Relaxed point defects in Ba2Bi2O5 (P21/c)

Each is one defect in a periodic cell, named by the atoms that it adds and removes. Nearby atoms may have rearranged, and its site needn't be the most stable one. Unless it was free, the lattice is the bulk crystal's, which may come from another functional.

One interstitial Ga atom (Ba12Bi12GaO30, charge +3), loosely relaxed in r2SCAN:
55
Lattice="1.0892 7.5433 -6.0702 8.5047 0 -6.098 -6.3262 -7.5433 -6.0423" pbc="T T T"
O 3.588 0.456 -16.584
Bi 1.437 0.408 -16.115
Bi 3.675 -0.867 -14.063
Ba 5.122 3.269 -13.93
Bi 1.566 -4.569 -13.744
O 4.952 0.695 -13.706
Ba -0.34 -0.66 -13.26
O -2.745 -1.984 -12.368
O 4.574 -2.018 -12.435
O 2.378 -0.227 -12.036
O -0.111 1.879 -11.86
O 0.553 -5.491 -11.474
Bi 2.872 -2.283 -11.138
O 3.919 -4.463 -10.979
Ba 4.775 0.711 -10.969
Bi 2.731 4.661 -10.833
Ba -2.417 0.524 -10.709
Ba 6.521 4.304 -10.677
Ga 2.283 -5.225 -10.63
O 4.141 3.166 -10.58
Ba -0.773 -3.293 -10.372
O -0.077 -0.782 -10.45
Bi 1.08 0.951 -10.371
O 3.987 -1.66 -9.494
O 3.731 5.89 -9.36
O -3.245 -1.869 -9.282
O 1.641 -4.233 -9.187
O 6.729 1.788 -8.986
O 1.611 3.891 -9.018
O -0.573 1.723 -8.942
O -1.048 -5.764 -8.785
Ba -3.304 -4.407 -7.785
Bi 2.287 -0.915 -7.774
Ba 5.95 -0.581 -7.786
Ba 4.069 3.178 -7.83
Bi 2.414 6.523 -7.794
O -1.045 4.406 -7.671
O 6.445 4.432 -7.748
O 3.622 0.655 -7.553
O -3.822 -6.904 -7.511
O -0.852 -3.177 -7.49
Bi 0.309 -4.864 -7.395
Ba -1.262 -0.627 -7.418
Bi 0.356 2.904 -7.446
O 3.219 -2.165 -6.373
O 1.047 -0.07 -6.118
O -1.291 1.963 -5.882
O 5.566 -0.735 -5.28
Ba 3.309 0.554 -4.82
Bi 1.914 4.751 -4.771
O 3.143 3.112 -4.699
O -1.457 -0.713 -4.505
Ba -2.01 -3.228 -4.444
Bi -0.174 0.909 -4.449
O 0.541 3.885 -3.204

One interstitial Ga atom (Ba12Bi12GaO30, charge +1), loosely relaxed in r2SCAN:
55
Lattice="1.0892 7.5433 -6.0702 8.5047 0 -6.098 -6.3262 -7.5433 -6.0423" pbc="T T T"
O 2.73 -3.607 -15.14
Bi 3.536 -0.884 -13.988
O 4.833 0.716 -13.802
O 0.137 -3.088 -13.68
Ba 5.306 3.287 -13.709
Ba -0.334 -0.571 -13.428
O -2.885 -2.048 -12.358
O 4.567 -1.931 -12.42
O 2.38 -0.241 -11.988
O -5.221 -0.115 -12.033
O -0.208 1.926 -11.882
Ga 3.169 -1.696 -11.099
Ba 4.872 0.849 -10.931
Bi 2.889 4.813 -10.857
O 6.841 6.829 -10.907
Bi 2.456 -4.143 -10.68
Ba -2.705 0.542 -10.725
O 4.254 3.266 -10.723
Bi 0.837 -6.804 -10.526
O -0.356 -0.681 -10.537
Ba 6.614 4.386 -10.492
Ba -0.897 -3.215 -10.428
Bi 0.911 0.978 -10.364
O 4.467 -4.461 -10.262
O 4.005 -1.285 -9.496
O 3.927 5.874 -9.356
O -3.421 -1.753 -9.324
O 1.631 3.69 -9.265
O 6.634 1.819 -9.031
O -0.723 -5.826 -8.847
O -0.558 1.693 -8.837
O 1.708 -3.68 -8.744
Bi 2.379 -0.855 -7.858
Ba 4.099 3.254 -7.86
Ba -3.337 -4.35 -7.765
O -0.875 4.502 -7.714
Bi 2.321 6.644 -7.711
Ba 5.974 -0.499 -7.577
Bi 7.756 2.845 -7.594
O -3.783 -6.86 -7.463
O -0.98 -3.165 -7.541
O 3.611 0.783 -7.523
Bi 0.479 2.947 -7.487
Ba -1.29 -0.582 -7.433
Bi 0.311 -4.77 -7.341
O 3.413 -1.952 -6.394
O 1.073 0.019 -6.114
O 6.185 2.009 -5.893
O -1.182 2.096 -5.893
Ba 3.518 0.595 -4.807
Bi 1.788 4.702 -4.742
O -1.415 -0.604 -4.601
Bi -0.069 0.956 -4.495
O 3.105 3.127 -4.485
Ba -1.879 -3.126 -4.426

One interstitial Ga atom (Ba12Bi12GaO30, charge +2, atomic moments summing to 0.7 μB), relaxed in r2SCAN:
55
Lattice="1.0892 7.5433 -6.0702 8.5047 0 -6.098 -6.3262 -7.5433 -6.0423" pbc="T T T"
O 3.194 -0.101 -18.016
Bi 3.348 -0.973 -13.798
Ba 5.175 3.155 -13.795
O 0.227 -3.08 -13.666
Ba -0.29 -0.496 -13.653
O 4.666 0.607 -13.596
Bi 1.568 -4.642 -13.479
O 4.373 -2.18 -12.396
O 2.089 -0.081 -12.2
O -0.006 -5.477 -11.976
O -0.278 1.972 -11.992
Ba -2.824 0.576 -11.11
Ba 4.765 0.444 -10.865
Bi 2.808 -2.866 -10.765
Ba -0.814 -3.193 -10.662
Bi 2.969 4.269 -10.659
Bi 0.894 0.937 -10.567
Bi 0.971 -6.588 -10.463
O 3.994 -4.549 -10.537
O -0.457 -0.627 -10.527
Ba 6.587 4.467 -10.487
O 6.889 7.061 -10.413
O 4.509 2.912 -10.286
O -3.393 -1.861 -9.352
O 4.06 -1.84 -9.398
O 3.975 5.668 -9.351
O -0.692 1.88 -8.953
O 1.538 -3.466 -8.914
O -0.918 -5.237 -8.838
O 6.875 1.638 -8.834
O 1.798 3.847 -8.81
Ba -1.515 -0.439 -7.953
Bi 2.393 6.412 -7.983
Ba -3.284 -4.365 -7.923
Bi 2.434 -1.035 -7.876
O -3.834 -6.924 -7.822
Ba 4.208 3.051 -7.644
O -0.953 4.428 -7.557
O 3.782 0.515 -7.475
Bi 0.38 -4.549 -7.377
Ba 6.171 -0.582 -7.408
Bi 0.372 2.842 -7.404
O -0.68 -2.714 -6.764
O 0.898 -0.057 -6.379
O 3.461 5.549 -6.374
O 3.276 -2.181 -6.289
O -1.373 2.089 -5.782
Ga 0.084 -1.46 -5.516
Bi 1.856 4.737 -4.86
Ba 3.398 0.495 -4.794
O 3.124 3.088 -4.777
O -1.309 -0.686 -4.546
Ba -2.156 -3.326 -4.323
Bi -0.152 1.319 -4.285
O 0.456 3.481 -3.319
